Relaxed point defects in FeAl2B2 (P4/mbm)

Each is one defect in a periodic cell, named by the atoms that it adds and removes. Nearby atoms may have rearranged, and its site needn't be the most stable one. Unless it was free, the lattice is the bulk crystal's, which may come from another functional.

Co in place of one Fe atom (Al32B32CoFe15, net moment 1.5 μB), relaxed in PBEsol:
80
Lattice="5.4904 5.4904 -6.2664 5.4904 -5.4904 -6.2664 -5.4904 -5.4904 -6.2664" pbc="T T T"
B 3.352 -4.887 -15.662
B 6.094 -3.352 -15.662
Al 3.756 -6.506 -14.095
Al 1.73 -4.478 -14.102
Al 4.475 -3.756 -14.095
Al 6.503 -1.73 -14.102
B 0.608 -8.837 -12.533
B 2.137 -6.093 -12.533
B 3.346 -4.886 -12.533
B 0.609 -3.337 -12.533
B 6.095 -3.346 -12.533
Fe 2.733 -2.741 -12.533
Fe 8.24 -2.733 -12.533
B 4.888 -2.137 -12.533
B 2.144 -0.608 -12.533
B 7.643 -0.609 -12.533
Al -1.012 -9.252 -10.954
Al 1.015 -7.223 -10.963
Al 3.756 -6.506 -10.97
Al 1.73 -4.478 -10.964
Al -1.015 -3.757 -10.963
Al 4.475 -3.756 -10.97
Al 1.012 -1.729 -10.954
Al 6.503 -1.73 -10.964
Al 3.757 -1.015 -10.963
Al 9.252 -1.012 -10.954
Al 1.729 1.012 -10.954
Al 7.223 1.015 -10.963
B -0.605 -7.631 -9.399
B 2.141 -6.095 -9.401
Fe 0 -5.49 -9.4
B -2.141 -4.886 -9.401
B 3.352 -4.887 -9.403
B 6.094 -3.352 -9.403
B 0.605 -3.35 -9.399
Fe 2.745 -2.745 -9.4
B -0.604 -2.139 -9.396
B 4.886 -2.141 -9.401
B 2.139 -0.604 -9.396
B 7.631 -0.605 -9.399
Fe 0 0 -9.372
Fe 5.49 0 -9.4
B 3.35 0.605 -9.399
B 6.095 2.141 -9.401
Al -1.733 -6.505 -7.836
Al 3.762 -6.502 -7.845
Al -3.762 -4.479 -7.845
Al 1.733 -4.476 -7.836
Al -1.013 -3.76 -7.836
Al 4.479 -3.762 -7.845
Al 1.016 -1.734 -7.829
Al 6.505 -1.733 -7.836
Al 3.76 -1.013 -7.836
Al 1.734 1.016 -7.829
Al 4.476 1.733 -7.836
Al 6.502 3.762 -7.845
Fe 0 -5.49 -6.266
B -2.153 -4.882 -6.266
B 3.347 -4.883 -6.266
B 0.603 -3.354 -6.266
Fe -2.75 -2.757 -6.266
Fe 2.757 -2.75 -6.266
B 4.882 -2.153 -6.266
B -0.605 -2.144 -6.266
B 2.144 -0.605 -6.266
Fe 0 0 -6.266
Fe 5.49 0 -6.266
B 3.354 0.603 -6.266
B 4.883 3.347 -6.266
Al -1.013 -3.76 -4.697
Al 1.016 -1.734 -4.704
Al 3.76 -1.013 -4.697
Al 1.734 1.016 -4.704
Fe 0 0 -3.161
Fe -2.745 -2.745 -3.133
Fe 2.745 -2.745 -3.133
B -0.604 -2.139 -3.137
B 2.139 -0.604 -3.137
Fe 2.745 2.745 -3.133
Co 0 0 0
